Relaxed surfaces of Te5Sr7As4Cd4 (R-3m)

Miller indices refer to the conventional cell with roughly a = 4.6 Å, c = 104.1 Å. A slab's termination, or an adsorbate's site, needn't be the most stable one. Unless it was free, the lattice is the bulk crystal's, which may come from another functional.

A (1 0 -1 16) slab (16 As, 16 Cd, 28 Sr and 20 Te atoms), relaxed in r2SCAN+rVV10:
80
Lattice="4.5669 0 0 0 40.2836 0 0 0 27.7452" pbc="T T F"
Cd 0 10.895 8.38
As 2.283 12.277 8.411
Te 2.283 16.816 8.355
Cd 2.283 33.415 8.549
Te 0 39.344 8.522
Sr 0 14.475 8.563
Sr 0 19.181 8.572
Te 2.283 21.575 8.55
As 0 34.798 8.575
Sr 2.283 1.429 8.745
Te 0 3.827 8.727
Sr 2.283 36.999 8.728
Sr 0 23.941 8.883
Te 2.283 26.341 8.897
Sr 2.283 6.19 9.085
As 0 8.415 9.262
Sr 0 28.702 9.258
As 2.283 30.932 9.428
Cd 2.283 9.71 10.087
Cd 0 32.226 10.254
Cd 2.283 12.877 11.069
Cd 0 35.397 11.233
As 0 14.314 11.699
Sr 2.283 16.557 11.721
Te 0 18.949 11.813
Sr 2.283 21.327 11.907
As 2.283 36.834 11.864
Sr 0 39.078 11.888
Te 2.283 1.185 11.983
Sr 0 3.563 12.086
Te 0 23.695 12.146
Te 2.283 5.924 12.334
Sr 2.283 26.073 12.259
Sr 0 8.308 12.485
Te 0 28.436 12.509
As 2.283 10.55 12.669
Sr 2.283 30.825 12.656
As 0 33.07 12.833
Cd 0 11.96 13.242
Cd 2.283 34.481 13.407
Cd 0 15.021 14.338
Cd 2.283 37.543 14.503
As 2.283 16.433 14.912
Sr 0 18.678 15.09
As 0 38.953 15.077
Te 2.283 21.067 15.236
Sr 2.283 0.911 15.26
Te 0 3.296 15.411
Sr 0 23.43 15.486
Te 2.283 25.808 15.599
Sr 2.283 5.656 15.659
Te 0 8.034 15.762
Sr 0 28.176 15.838
Sr 2.283 10.425 15.857
As 0 12.669 15.881
Te 2.283 30.554 15.933
Sr 0 32.946 16.024
As 2.283 35.189 16.046
Cd 2.283 14.106 16.512
Cd 0 36.626 16.676
Cd 2.283 17.277 17.492
Cd 0 39.793 17.659
As 0 18.571 18.317
As 2.283 0.804 18.483
Sr 2.283 20.8 18.487
Sr 0 3.029 18.661
Te 0 23.162 18.848
Sr 2.283 25.561 18.863
Te 2.283 5.393 19.019
Sr 0 7.79 19
Sr 0 12.504 19.017
Te 2.283 10.159 19.223
As 2.283 14.705 19.171
Cd 0 16.088 19.196
Te 0 27.928 19.195
Sr 2.283 30.321 19.174
Sr 2.283 35.028 19.182
As 0 37.226 19.334
Te 0 32.687 19.39
Cd 2.283 38.608 19.365

A (1 0 -1 22) slab (16 As, 16 Cd, 28 Sr and 20 Te atoms), relaxed in r2SCAN+rVV10:
80
Lattice="4.5669 0 0 0 44.9338 0 0 0 26.4106" pbc="T T F"
As 0 13.42 7.955
Te 0 8.767 8.059
Sr 2.283 11.187 8.056
As 0 33.506 8.108
Te 0 28.845 8.239
Sr 2.283 31.279 8.217
Te 0 4.007 8.391
Sr 2.283 6.42 8.374
Cd 2.283 14.596 8.494
Sr 2.283 26.515 8.594
Cd 2.283 34.685 8.646
Te 0 24.111 8.709
Sr 2.283 1.673 8.75
Te 0 44.209 8.857
Sr 2.283 21.841 9.22
As 0 19.62 9.429
Sr 2.283 41.937 9.368
Cd 2.283 18.269 9.582
As 0 39.718 9.575
Cd 2.283 38.367 9.728
As 2.283 15.981 10.93
Sr 0 13.66 11.096
As 2.283 36.078 11.076
Sr 0 33.76 11.25
Sr 0 8.979 11.411
Te 2.283 11.331 11.363
Cd 0 17.369 11.495
Te 2.283 31.43 11.515
Te 2.283 6.618 11.644
Sr 0 29.087 11.584
Cd 0 37.468 11.642
Sr 0 4.264 11.746
Te 2.283 26.702 11.857
Te 2.283 1.874 12.007
Cd 0 20.607 11.971
Sr 0 24.359 12.055
Cd 0 40.708 12.117
Sr 0 44.461 12.206
As 2.283 22.107 12.348
As 2.283 42.207 12.493
As 0 18.561 13.918
As 0 38.661 14.062
Sr 2.283 16.307 14.204
Cd 2.283 20.06 14.293
Te 0 13.96 14.404
Sr 2.283 36.409 14.355
Cd 2.283 40.16 14.439
Te 0 34.066 14.553
Sr 2.283 11.571 14.665
Te 0 9.216 14.767
Cd 2.283 23.3 14.769
Sr 2.283 31.681 14.826
Te 0 29.338 14.896
Cd 2.283 43.399 14.915
Te 0 4.503 15.048
Sr 2.283 6.855 15
Sr 2.283 27.008 15.161
Sr 2.283 2.174 15.314
As 0 24.69 15.335
As 0 44.787 15.48
Cd 0 22.4 16.682
As 2.283 21.05 16.835
Cd 0 42.498 16.829
Sr 0 18.831 17.042
As 2.283 41.147 16.981
Sr 0 38.927 17.19
Te 2.283 16.559 17.554
Sr 0 14.161 17.661
Te 2.283 36.657 17.701
Cd 0 26.082 17.764
Sr 0 34.253 17.816
Cd 0 1.238 17.917
Sr 0 9.414 18.037
Te 2.283 11.827 18.019
Sr 0 29.489 18.194
Te 2.283 31.923 18.171
As 2.283 27.262 18.302
Sr 0 4.647 18.354
Te 2.283 7.067 18.351
As 2.283 2.414 18.456

A (0001) slab (4 As, 4 Cd, 7 Sr and 5 Te atoms), relaxed in r2SCAN+rVV10 with the first 14 atoms held:
20
Lattice="4.5669 0 0 -2.2834 3.955 0 0 0 47.7612" pbc="T T F"
Te 0 0 12.337
Sr 0 2.637 14.312
Te 2.283 1.318 16.288
Sr 0 0 18.265
As 0 2.637 20.085
Cd 2.283 1.318 20.925
Cd 0 2.637 22.883
As 2.283 1.318 23.723
Sr 0 0 25.543
Te 0 2.637 27.519
Sr 2.283 1.318 29.495
Te 0 0 31.472
Sr 0 2.637 33.449
Te 2.283 1.318 35.425
Cd 0 0 7.916
As 0 2.637 8.442
Sr 2.283 1.318 10.363
Sr 0 0 37.397
As 0 2.637 39.319
Cd 2.283 1.318 39.845

A (1 0 -1 10) slab (24 As, 24 Cd, 42 Sr and 30 Te atoms), relaxed in r2SCAN+rVV10 with the first 44 atoms held:
120
Lattice="9.1338 0 0 0 36.7646 0 0 0 26.476" pbc="T T F"
Sr 2.283 12.709 11.392
Sr 6.85 12.709 11.392
Te 0 31.092 11.392
Te 4.567 31.092 11.392
Te 0 15.027 11.914
Te 4.567 15.027 11.914
Sr 2.283 33.41 11.914
Sr 6.85 33.41 11.914
Cd 0 22.128 12.011
Cd 4.567 22.128 12.011
Sr 2.283 17.344 12.436
Sr 6.85 17.344 12.436
Te 0 35.727 12.436
Te 4.567 35.727 12.436
Cd 0 6.064 12.532
Cd 4.567 6.064 12.532
As 2.283 23.385 12.94
As 6.85 23.385 12.94
Sr 2.283 1.28 12.958
Sr 6.85 1.28 12.958
As 0 19.516 13.014
As 4.567 19.516 13.014
As 0 3.452 13.536
As 4.567 3.452 13.536
As 2.283 7.321 13.462
As 6.85 7.321 13.462
Sr 0 25.557 13.518
Sr 4.567 25.557 13.518
Cd 2.283 20.773 13.944
Cd 6.85 20.773 13.944
Sr 0 9.492 14.04
Sr 4.567 9.492 14.04
Te 2.283 27.875 14.04
Te 6.85 27.875 14.04
Cd 2.283 4.709 14.465
Cd 6.85 4.709 14.465
Te 2.283 11.81 14.562
Te 6.85 11.81 14.562
Sr 0 30.192 14.562
Sr 4.567 30.192 14.562
Sr 0 14.128 15.084
Sr 4.567 14.128 15.084
Te 2.283 32.51 15.084
Te 6.85 32.51 15.084
Te 6.857 29.914 7.481
Sr 0 11.775 7.766
Te 2.312 13.713 8.135
Te 6.823 13.714 8.145
Sr 4.765 32.1 8.282
Sr 8.935 32.111 8.284
Te 2.289 34.231 8.572
Te 6.843 34.468 8.663
Sr 0.002 15.927 8.768
Sr 4.566 15.9 8.762
Cd 2.286 20.71 8.991
Cd 6.848 20.714 8.978
As 2.286 18.095 9.318
As 6.848 18.1 9.294
As -0.001 22.062 9.29
As 4.568 22.067 9.29
Sr 0.038 36.627 9.332
Sr 4.527 36.643 9.308
Cd 2.266 4.63 9.48
Cd 6.867 4.617 9.474
As 2.283 2.012 9.809
As 6.85 2 9.799
As 4.568 5.946 9.79
As 9.132 5.997 9.789
Sr 2.284 24.153 9.898
Sr 6.851 24.176 9.897
Cd 4.573 19.19 10.331
Cd 9.128 19.197 10.33
Te 0.024 26.444 10.271
Te 4.544 26.443 10.268
Sr 2.341 8.055 10.467
Sr 6.793 8.053 10.467
Sr 6.85 28.744 10.531
Te -0.001 10.354 10.651
Te 4.568 10.363 10.805
Cd 4.574 3.135 10.864
Cd 9.125 3.121 10.87
Sr 2.285 28.643 10.93
Sr 4.565 34.958 15.546
Cd 2.276 23.714 15.604
Cd 6.859 23.707 15.612
Te 6.85 16.474 15.671
Te 2.283 16.483 15.824
Sr 0 34.857 15.945
Sr 4.625 18.782 16.008
Sr 9.076 18.784 16.009
Cd 2.288 7.64 16.146
Cd 6.846 7.647 16.144
Te 2.307 0.394 16.208
Te 6.826 0.393 16.205
Sr 0 2.66 16.58
Sr 4.567 2.683 16.578
As 2.282 20.836 16.689
As 6.852 20.895 16.685
As 0.005 24.837 16.678
As 4.564 24.825 16.667
Cd 0.02 22.22 17.002
Cd 4.547 22.207 16.996
Sr 6.812 26.972 17.143
As 2.281 4.774 17.186
As 6.853 4.769 17.186
As 4.57 8.736 17.183
As 9.131 8.743 17.158
Sr 2.323 26.961 17.17
Cd 4.57 6.123 17.499
Cd 9.131 6.127 17.483
Sr 2.282 10.91 17.708
Sr 6.853 10.937 17.714
Te 0.006 29.133 17.813
Te 4.563 29.37 17.905
Sr 2.085 31.5 18.194
Sr 7.049 31.491 18.193
Te 4.596 13.123 18.331
Te 9.106 13.125 18.341
Sr 2.285 15.063 18.709
Te 9.128 33.687 18.996
